Relaxed structures from a DFT study of an N vacancy near the interface of Si3N4 on the polar faces of Al0.25Ga0.75N

They can include metastable forms and reference structures, such as a clean host or a free molecule. Learned potentials proposed many of the starting structures, and made any amorphous part.

A periodic cell (Al40Ga110H42N291Si100, charge +2, net moment 1 μB), relaxed in HSE06:
583
Lattice="11.0371 11.4701 0 -11.9201 11.4701 0 -0.3003 -0.2072 23.7841" pbc="T T T"
H -4.148 10.302 0.014
H 7.344 10.306 0.006
N 9.766 12.648 0.349
N 0.041 6.637 0.525
N -1.721 12.676 0.469
N -0.4 18.106 0.532
N -2.304 4.418 0.66
N -2.747 15.882 0.674
Al 0.467 1.68 0.827
N 0.724 3.545 0.798
N 2.131 8.904 0.837
N -0.908 9.687 0.819
N -7.184 11.078 0.773
N 4.314 11.081 0.762
N -4.931 13.454 0.798
N 6.564 13.457 0.804
N -8.105 14.181 0.838
N 3.395 14.188 0.825
N 0.311 14.997 0.831
N -5.833 16.498 0.762
N 5.648 16.502 0.755
N -1.331 21.152 0.829
N -3.171 7.377 0.911
N -6.23 8.045 0.913
N 5.251 8.045 0.907
N -3.608 18.845 0.914
N 1.683 20.384 0.856
N 3.098 5.807 0.974
N -3.998 10.42 1.004
N 7.497 10.428 0.996
N 1.202 11.89 0.953
N 2.663 17.279 0.956
Ga -3.17 13.969 1.235
Ga 8.306 13.991 1.199
Ga -1.339 7.872 1.322
Al -2.217 10.976 1.315
Al 9.276 10.97 1.283
N -10.297 11.913 1.259
Al -0.031 13.152 1.348
Ga -1.775 19.316 1.33
Ga 2.572 4.1 1.439
Ga -0.541 4.899 1.375
Ga -3.652 5.582 1.43
Al 4.77 6.273 1.447
Ga 1.788 7.063 1.366
Al 0.846 10.195 1.417
Ga -5.364 11.743 1.411
Ga 6.105 11.742 1.397
Ga 2.928 12.367 1.427
Ga -6.22 14.671 1.397
Ga 5.245 14.667 1.381
Ga 2.139 15.565 1.449
Ga -0.967 16.339 1.389
Ga -4.083 17.044 1.438
Al 4.325 17.74 1.45
Ga 1.348 18.512 1.368
Ga -4.485 8.634 1.543
Ga 6.996 8.634 1.529
Ga -7.567 9.323 1.501
Ga 3.908 9.336 1.486
Ga -8.494 12.378 1.481
Al 0.393 21.616 1.487
N -2.633 2.518 3.219
N -2.239 10.938 3.232
N 9.28 10.958 3.212
N -3.124 13.985 3.246
N -0.509 4.852 3.295
N -1.373 7.844 3.284
N 0.871 10.074 3.323
N -0.076 13.226 3.266
N 5.236 14.79 3.344
N -0.952 16.315 3.303
N -1.81 19.311 3.291
N 2.571 4.032 3.39
N -3.641 5.543 3.355
N -6.643 6.324 3.37
N 4.835 6.329 3.368
N 1.739 7.113 3.365
N -4.521 8.612 3.45
N 6.964 8.617 3.439
N -7.569 9.314 3.427
N 3.91 9.322 3.412
N -5.372 11.672 3.362
N 6.105 11.674 3.352
N -8.376 12.419 3.413
N 3.065 12.423 3.374
N -6.258 14.791 3.355
N 2.144 15.517 3.396
N -4.089 17.017 3.361
N 1.3 18.562 3.367
N 0.438 21.487 3.372
Al 3.058 5.846 3.912
Ga -0.921 9.655 3.93
Ga 1.254 11.919 3.911
Ga -1.813 12.715 3.939
Ga -4.908 13.482 3.928
Ga 6.551 13.479 3.914
Ga -2.71 15.753 3.949
Al 2.612 17.282 3.92
Ga 0.833 3.689 4.044
Ga -2.274 4.297 3.954
Ga -0.028 6.645 3.995
Ga -3.141 7.343 3.977
Al -6.245 8.066 4.019
Al 5.226 8.083 4.009
Al 2.151 8.861 3.994
Ga -4.003 10.431 3.971
Ga 7.449 10.427 3.965
Ga 4.353 11.143 4.028
Ga -10.072 11.757 3.968
Ga 9.57 12.685 3.989
Ga -7.993 14.23 4.014
Ga 3.469 14.22 3.983
Ga 0.369 14.987 3.962
Al -5.821 16.527 3.975
Al 5.656 16.523 3.971
Ga -0.468 18.065 3.995
Ga -3.583 18.804 3.977
Al 1.733 20.266 4.024
Ga -1.372 21.093 3.957
Ga -7.072 11.114 4.058
N 3.005 5.836 5.836
N 2.567 17.307 5.845
N -1.366 1.226 5.894
N 0.781 3.547 5.938
N -2.217 4.298 5.894
N -5.361 5.038 5.853
N -0.024 6.555 5.936
N -3.134 7.357 5.909
N -6.276 8.123 5.894
N 5.203 8.128 5.885
N -9.3 8.841 5.912
N 2.175 8.848 5.892
N -0.934 9.648 5.878
N -4.046 10.452 5.919
N 7.439 10.455 5.909
N -10.215 11.923 5.883
N 1.263 11.928 5.883
N -1.815 12.695 5.889
N -4.926 13.424 5.897
N 6.565 13.426 5.883
N -8.018 14.221 5.939
N 3.466 14.216 5.922
N 0.342 15.011 5.914
N -2.662 15.767 5.896
N -5.807 16.51 5.856
N -0.465 18.025 5.941
N -3.578 18.828 5.909
N -1.378 21.116 5.891
N -7.097 11.122 5.996
N 4.383 11.127 5.975
Ga -2.719 2.51 6.525
Al -0.505 4.816 6.546
Ga -3.604 5.561 6.502
Ga -6.697 6.313 6.519
Ga 4.785 6.321 6.516
Al 1.732 7.095 6.492
Ga -1.361 7.879 6.539
Ga -4.493 8.642 6.51
Ga 6.984 8.639 6.506
Al -7.568 9.352 6.54
Al 3.904 9.364 6.521
Ga 0.841 10.146 6.547
Ga -2.257 10.916 6.546
Al -5.354 11.68 6.544
Al 6.115 11.681 6.529
Ga -3.148 13.965 6.514
Ga -6.233 14.729 6.543
Ga 5.234 14.726 6.531
Ga 2.136 15.514 6.522
Al -0.93 16.264 6.524
Ga -4.038 17.023 6.5
Al 1.289 18.547 6.503
Ga -1.802 19.328 6.543
Ga 0.399 1.732 6.567
Ga 2.599 4.059 6.551
Ga -10.641 10.118 6.57
Ga 9.217 10.897 6.562
Ga -8.437 12.435 6.584
Ga 3.02 12.431 6.561
Ga -0.048 13.204 6.556
N -0.482 4.787 8.424
N -3.645 5.55 8.431
N 1.732 7.091 8.377
N -4.526 8.623 8.449
N 6.952 8.625 8.444
N -7.549 9.324 8.421
N 3.929 9.326 8.407
N -5.376 11.683 8.44
N 6.105 11.684 8.428
N -0.923 16.256 8.416
N -4.088 17.021 8.431
N 1.29 18.559 8.385
N 0.426 1.696 8.518
N -2.712 2.499 8.452
N 2.617 4.005 8.491
N -6.645 6.31 8.473
N 4.831 6.312 8.47
N -1.367 7.907 8.474
N -10.626 10.187 8.523
N 0.852 10.187 8.515
N -2.261 10.911 8.493
N 9.219 10.913 8.497
N -8.492 12.467 8.528
N 2.989 12.467 8.518
N -0.019 13.167 8.522
N -3.158 13.968 8.452
N 5.199 14.749 8.484
N -6.284 14.75 8.492
N 2.176 15.472 8.478
N -1.809 19.377 8.476
Ga -2.277 4.31 9.039
Ga -0.031 6.605 9.034
Ga -3.159 7.357 9.022
Al -6.247 8.082 9.036
Al 5.227 8.088 9.029
Ga -2.715 15.776 9.031
Ga -0.475 18.065 9.032
Ga -3.603 18.825 9.02
Ga -1.385 1.232 9.117
Ga 0.848 3.514 9.143
Al -5.367 5.028 9.054
Ga 3.028 5.818 9.1
Ga -9.315 8.847 9.119
Ga 2.161 8.856 9.11
Ga -4.043 10.405 9.093
Ga 7.429 10.406 9.091
Ga -7.157 11.126 9.076
Ga 4.316 11.13 9.063
Ga -1.826 12.703 9.111
Ga -4.931 13.466 9.1
Ga 6.542 13.465 9.096
Al -8.013 14.225 9.116
Al 3.462 14.223 9.102
Ga 0.408 14.981 9.132
Al -5.808 16.501 9.055
Ga 2.587 17.277 9.095
Ga -0.912 9.693 9.195
Al -10.196 11.918 9.178
Al 1.282 11.921 9.165
Ga -1.356 21.156 9.203
N -5.347 4.995 10.944
N -3.133 7.377 10.925
N -6.264 8.08 10.919
N 5.213 8.08 10.914
N -5.79 16.466 10.945
N -3.576 18.848 10.924
N -2.28 4.31 10.954
N 2.967 5.838 11.04
N -0.015 6.638 10.951
N 7.433 10.408 11.047
N -7.211 11.043 11.01
N 4.27 11.043 10.999
N -8.014 14.231 11.008
N 3.466 14.232 10.999
N -2.722 15.779 10.951
N 2.527 17.307 11.037
N -0.458 18.107 10.951
N -1.406 1.292 11.052
N 0.822 3.492 11.129
N -9.298 8.801 11.079
N 2.18 8.803 11.073
N -4.045 10.408 11.052
N -10.232 11.918 11.09
N 1.249 11.918 11.085
N -1.849 12.762 11.051
N -4.88 13.448 11.065
N 6.6 13.447 11.06
N 0.382 14.963 11.124
N -0.919 9.752 11.208
N -1.361 21.221 11.211
Ga -0.509 4.863 11.533
Ga -0.95 16.329 11.529
Al -2.691 2.576 11.58
Ga -3.617 5.618 11.586
Ga -6.693 6.266 11.561
Ga 4.786 6.268 11.561
Ga -1.379 7.899 11.606
Ga -4.494 8.592 11.569
Ga 6.983 8.591 11.566
Al -7.549 9.259 11.607
Al 3.928 9.261 11.601
Ga -5.451 11.635 11.6
Ga 6.025 11.634 11.594
Al -0.084 13.174 11.646
Al -3.13 14.046 11.579
Ga -6.247 14.696 11.637
Ga 5.229 14.695 11.633
Ga -4.057 17.085 11.582
Ga -1.821 19.363 11.606
Al 0.356 1.704 11.654
Al 1.671 7.07 11.679
Ga -8.443 12.432 11.714
Ga 3.036 12.433 11.702
Al 1.229 18.535 11.679
Ga 2.608 4.055 11.788
Ga -2.345 11.026 11.76
Ga 9.131 11.024 11.762
Ga 2.165 15.523 11.783
Ga -10.533 10.111 11.87
Ga 0.945 10.115 11.866
H 0.236 1.502 13.23
H -0.202 12.974 13.224
H -8.226 12.587 13.293
H 3.267 12.588 13.284
N -2.538 2.945 13.382
N 6.972 8.272 13.45
N -5.826 11.497 13.43
N 5.652 11.492 13.424
N -2.979 14.414 13.383
N -0.684 5.197 13.455
N -3.403 5.766 13.497
N -6.468 6.099 13.455
N 5.007 6.098 13.456
N 1.386 7.155 13.548
N -1.494 7.811 13.496
N -4.505 8.274 13.453
N -1.126 16.665 13.453
N -3.846 17.233 13.493
N 0.944 18.624 13.548
N -1.936 19.279 13.495
N -7.425 8.683 13.554
N 4.051 8.685 13.551
N 2.948 4.277 13.662
N -6.35 14.608 13.737
N 5.128 14.607 13.732
N 2.505 15.749 13.658
N -9.903 9.831 13.808
N 1.569 9.833 13.81
N -2.902 11.475 13.808
N 8.576 11.473 13.802
H -0.019 4.534 13.881
Si -2.329 4.564 13.931
H -7.219 9.615 13.947
H 4.259 9.617 13.941
H 6.097 14.863 13.949
Si -2.77 16.033 13.93
H -0.463 16.001 13.879
Si -3.089 7.409 14.007
Si -5.994 7.609 14.042
Si 5.481 7.61 14.039
H -5.38 14.864 13.953
Si -3.533 18.875 14.004
Si -0.22 6.84 14.114
Si -0.663 18.306 14.114
Si -7.373 16.12 14.22
Si 4.104 16.121 14.217
H 0.45 2.651 14.305
Si 2.376 8.348 14.312
H 0.006 14.12 14.308
Si 1.937 19.813 14.312
H -2.162 10.984 14.362
H 9.316 10.981 14.355
Si -4.524 11.195 14.492
Si 6.953 11.193 14.486
Si -6.306 12.826 14.462
Si 5.166 12.823 14.453
Si -3.079 13.198 14.569
Si 8.397 13.196 14.564
N 0.554 3.389 15.011
N 0.11 14.861 15.011
Si 2.171 3.907 15.128
Si -10.576 10.606 15.101
Si 0.894 10.609 15.104
N 6.82 12.858 15.149
Si 1.728 15.378 15.124
N -4.657 12.861 15.157
N -10.389 12.277 15.375
N 1.084 12.28 15.376
N -0.808 10.658 15.526
N -1.245 22.124 15.512
N -2.277 4.315 15.598
N -2.721 15.786 15.596
N 5.677 7.654 15.75
N -3.023 7.858 15.712
N -8.554 14.219 15.715
N 2.925 14.22 15.707
N -3.468 19.32 15.709
N -1.379 1.839 15.759
N -5.797 7.658 15.754
N -4.896 10.184 15.791
N 6.582 10.18 15.785
N 4.215 11.95 15.766
N -7.262 11.952 15.774
N -1.822 13.311 15.768
N -0.394 6.791 15.865
N 4.253 16.313 15.948
N -0.838 18.255 15.865
Si -0.864 3.459 16.023
N -8.676 8.05 16.004
N 2.799 8.05 16.004
Si -1.307 14.932 16.026
N -7.225 16.309 15.953
Si -0.095 0.81 16.115
Si -0.538 12.284 16.132
Si -8.897 12.656 16.146
Si 2.579 12.658 16.14
H -2.441 5.107 16.203
H -2.889 16.575 16.203
N 1.939 5.255 16.256
Si -4.452 8.593 16.289
Si 7.023 8.588 16.282
N 1.496 16.727 16.253
Si -1.68 7.588 16.743
Si -7.113 7.936 16.745
Si 4.364 7.935 16.743
N -10.202 10.025 16.741
N 1.277 10.028 16.742
Si -2.127 19.047 16.741
Si -6.217 10.871 16.776
Si 5.26 10.871 16.768
Si -7.393 14.821 16.848
Si 4.085 14.823 16.842
H -5.517 13.53 16.933
H 5.963 13.532 16.923
Si 0.482 5.756 17.001
Si 0.04 17.222 17.004
Si 3.431 5.4 17.056
Si -0.372 10.204 17.143
Si 2.989 16.872 17.053
Si -0.817 21.667 17.13
Si -8.977 9.165 17.439
Si 2.503 9.171 17.437
N -7.245 9.582 17.378
N 4.234 9.582 17.374
N -0.417 4.219 17.466
N -0.862 15.689 17.47
N -6.24 13.837 17.59
N 5.241 13.84 17.58
H -4.684 6.065 17.695
H -5.128 17.526 17.707
N -0.152 0.316 17.838
N -1.186 8.92 17.784
N -9.338 12.833 17.794
N 2.142 12.835 17.786
N -1.63 20.385 17.774
N -2.088 6.438 17.938
N -0.592 11.788 17.857
N -2.532 17.903 17.942
N 4.043 6.709 17.951
N -4.407 8.775 18.006
N 7.065 8.765 17.997
N -5.087 11.596 18.035
N 6.388 11.597 18.024
N 3.601 18.182 17.951
N 3.488 4.013 18.07
N 3.048 15.486 18.062
H -9.912 12.101 18.183
H 1.575 12.103 18.183
N 0.592 6.753 18.438
N 0.15 18.22 18.439
H -3.168 13.616 18.485
H 8.287 13.632 18.476
Si -3.56 6.009 18.645
Si -4.119 10.367 18.728
Si 7.348 10.36 18.713
Si -4.001 17.47 18.654
Si -9.254 14.207 18.8
Si 2.222 14.21 18.791
N -1.853 2.218 18.949
Si -1.436 3.904 18.892
Si -1.869 15.366 18.905
Si -6.019 12.753 19.011
Si 5.453 12.758 19.003
N -2.282 13.685 18.975
N -3.137 4.445 19.196
Si -0.925 6.525 19.22
N -9.381 8.852 19.179
N 2.101 8.858 19.177
Si 9.893 12.157 19.222
N -3.578 15.906 19.204
Si -1.364 17.987 19.223
N 8.959 10.674 19.324
Si -1.564 12.162 19.268
N -2.512 10.679 19.351
Si -1.378 9.309 19.479
Si -1.829 20.771 19.468
Si -4.992 8.135 19.564
Si 6.484 8.126 19.558
Si 4.26 6.288 19.667
Si 3.816 17.759 19.668
N 1.298 3.042 19.849
Si 1.592 7.284 19.774
N -6.956 11.418 19.817
N 4.529 11.414 19.808
N 0.85 14.51 19.822
Si 1.149 18.741 19.78
N -0.561 4.987 19.926
N -1.001 16.456 19.935
N -8.139 13.775 20.009
N 3.361 13.775 19.979
N -6.515 16.383 20.043
N 4.969 16.387 20.03
N 2.546 5.873 20.117
N -3.993 6.874 20.099
N -6.598 7.937 20.12
N 4.879 7.929 20.118
N 2.11 17.34 20.126
N -4.436 18.341 20.105
N -1.592 7.786 20.166
N -4.854 9.764 20.168
N 6.62 9.755 20.154
N -5.544 13.96 20.233
N 5.945 13.965 20.225
N -2.035 19.252 20.163
Si -4.394 4.071 20.281
Si -4.829 15.53 20.295
Si 1.12 4.687 20.436
N -0.036 9.899 20.434
Si -9.78 10.063 20.412
Si 1.708 10.075 20.416
N -9.807 11.794 20.363
N 1.688 11.799 20.356
N -0.487 21.366 20.424
Si 0.675 16.137 20.462
Si -6.707 9.747 20.645
Si 4.767 9.745 20.64
Si 3.321 12.212 20.647
Si -7.042 14.843 20.614
Si 4.44 14.846 20.608
Si -8.173 12.204 20.653
N -0.527 0.946 20.949
Si 1.091 1.599 20.884
H -0.394 10.711 20.95
Si 0.679 13.079 20.9
H -0.85 22.179 20.93
N -0.94 12.415 20.993
Si -2.801 7.395 21.31
H 0.146 8.249 21.341
Si -3.239 18.862 21.314
H -0.314 19.696 21.339
N 0.688 7.386 21.395
N 0.242 18.844 21.398
N -8.357 9.898 21.515
N 3.129 9.894 21.513
Si 7.238 10.101 21.743
Si -4.228 10.104 21.762
N 7.878 11.781 21.937
N -4.15 4.344 22.025
N -3.556 11.755 22.018
N -4.586 15.798 22.036
H 7.054 12.35 22.147
N 0.782 4.861 22.159
N -1.941 6.05 22.209
N -3.293 8.754 22.178
N 8.199 8.772 22.169
N 5.52 10.15 22.245
N 0.324 16.306 22.18
N -2.388 17.513 22.216
Si -1.727 1.279 22.257
N -1.404 3.061 22.335
N -5.962 10.158 22.254
H -4.362 12.313 22.317
N -7.901 12.403 22.343
N 3.621 12.416 22.327
N -7.435 15.113 22.278
N 4.056 15.121 22.265
H 5.439 6.143 22.399
H -6.04 6.156 22.394
Si -2.114 12.731 22.366
N 1.218 13.772 22.392
N -1.82 14.511 22.381
N 1.561 2.231 22.453
Si -0.175 6.267 22.475
Si -0.619 17.715 22.483
Si -2.546 4.438 22.663
Si -2.97 15.883 22.683
Si 0.317 3.406 22.832
Si -7.441 10.823 22.799
Si 4.043 10.832 22.791
Si -6.167 16.225 22.788
Si 5.302 16.235 22.78
Si -8.505 13.881 22.9
Si 2.971 13.887 22.886
Si -0.079 14.825 22.89
H 1.899 8.688 23.601
H -1.255 9.468 23.581
H 1.442 20.163 23.619
H -1.658 20.912 23.59
H -3.528 7.341 23.687
H -6.5 7.889 23.678
H 4.98 7.891 23.672
H -3.957 18.789 23.687
